Relaxed point defects in Li2GeN2 (I-42d)

Each is one defect in a periodic cell, named by the atoms that it adds and removes. Nearby atoms may have rearranged, and its site needn't be the most stable one. Unless it was free, the lattice is the bulk crystal's, which may come from another functional.

One N vacancy (Ge16Li32N31, net moment 1 μB), relaxed in r2SCAN:
79
Lattice="-10.4029 0 0 0 -10.4029 0 5.2015 5.2015 7.3691" pbc="T T T"
Ge 0.001 -0.006 0.013
Ge -5.281 -0.051 0.105
Li -8.145 -9.103 0.921
Li -3.007 -9.103 0.921
N -0.989 -9.103 0.921
N -9.419 -6.495 0.907
Li -2.238 -6.468 0.927
Li -7.435 -6.412 0.924
N -4.193 -6.428 0.922
Li -8.186 -3.901 0.921
N -6.212 -3.901 0.921
Li -2.988 -3.901 0.921
N -0.994 -3.901 0.921
Li -7.435 -1.39 0.918
N -4.193 -1.374 0.92
N -9.419 -1.307 0.935
Li -2.238 -1.334 0.915
Ge -5.281 -7.751 1.737
Ge 0.001 -7.797 1.83
Ge -5.203 -2.625 1.863
Ge -0.008 -2.606 1.855
Li -1.267 0.344 2.736
N -3.988 1.616 2.724
N 1.337 1.631 2.733
N -1.314 -6.83 2.75
N -6.518 -6.738 2.806
Li -3.979 -5.581 2.77
Li 1.31 -5.564 2.765
Li -1.341 -4.854 2.756
Li -6.537 -4.791 2.797
N -3.924 -3.62 2.799
N 1.301 -3.587 2.775
N -6.5 -1.617 2.784
N -1.323 -1.629 2.765
Li -3.837 -0.378 2.759
Li 1.386 -0.35 2.757
Li -6.324 0.358 2.828
Ge -2.643 -7.817 3.642
Ge 2.603 -7.767 3.696
Ge -2.611 -2.626 3.694
Ge 2.587 -2.589 3.707
N -1.644 1.273 4.549
Li -5.584 -6.49 4.62
N -3.614 -6.516 4.591
Li -0.383 -6.514 4.591
N 1.588 -6.488 4.621
Li 0.357 -3.968 4.602
Li -4.85 -3.916 4.639
N -1.614 -3.922 4.609
Li -5.56 -1.323 4.629
N -3.598 -1.325 4.61
Li -0.359 -1.278 4.582
N 1.604 -1.276 4.602
N -6.815 1.321 4.602
Li 0.352 1.316 4.573
Li -4.844 1.367 4.609
N -6.845 -3.874 4.663
Ge -2.599 -5.236 5.516
Ge -2.615 -0.012 5.504
Ge 2.59 0.026 5.518
Ge 2.559 -5.187 5.569
Li -1.123 -2.958 6.384
N -1.298 -0.984 6.428
N 3.878 -0.971 6.446
N -3.9 0.986 6.437
N 1.277 1.019 6.412
Li -1.336 2.191 6.414
Li -3.891 2.963 6.447
Li 1.223 2.98 6.442
N -1.317 4.137 6.405
N -3.864 -4.232 6.479
N 1.213 -4.217 6.488
Li 3.935 -2.945 6.475
Li -3.816 -2.251 6.454
Li 1.364 -2.223 6.452
Li 3.861 2.254 6.456
N 3.887 4.23 6.461
Ge -0.001 0.024 7.349
Ge -5.209 0.005 7.356
